Relaxed surfaces of TlCuHfS3 (P21/m)

Miller indices refer to the conventional cell with roughly a = 8.5 Å, b = 3.7 Å, c = 9.9 Å, beta = 119.7°. A slab's termination, or an adsorbate's site, needn't be the most stable one. Unless it was free, the lattice is the bulk crystal's, which may come from another functional.

A (100) slab (4 Cu, 4 Hf, 12 S and 4 Tl atoms), relaxed in r2SCAN:
24
Lattice="3.7245 0 0 0 9.9397 0 0 0 29.0028" pbc="T T F"
Tl 2.793 5.271 7.834
S 0.931 7.525 9.091
S 2.793 0.666 9.559
S 0.931 3.762 9.626
Cu 0.931 5.906 10.726
Hf 2.793 8.265 10.682
Hf 0.931 1.645 10.998
Cu 2.793 4.084 11.047
S 2.793 6.214 12.115
S 0.931 9.265 12.169
S 2.793 2.414 12.608
Tl 0.931 4.606 14.199
Tl 2.793 9.821 14.804
S 0.931 2.073 16.394
S 2.793 5.162 16.834
S 0.931 8.213 16.888
Cu 0.931 0.403 17.956
Hf 2.793 2.842 18.005
Hf 0.931 6.162 18.321
Cu 2.793 8.521 18.277
S 2.793 0.725 19.377
S 0.931 3.821 19.444
S 2.793 6.902 19.912
Tl 0.931 9.155 21.169
